Relaxed crystal structures

HfNF (R-3m), relaxed in HSE06:
{"group": "R-3m", "cell": {"a": 3.621, "c": 18.326}, "sites": [["Hf", "6c", 0, 0, 0.2358], ["N", "6c", 0, 0, 0.1198], ["F", "6c", 0, 0, 0.3667]]}

HfNF (R-3m), relaxed in HSE06:
{"group": "R-3m", "cell": {"a": 3.524, "c": 25.177}, "sites": [["Hf", "6c", 0, 0, 0.1153], ["N", "6c", 0, 0, 0.2], ["F", "6c", 0, 0, 0.3989]]}
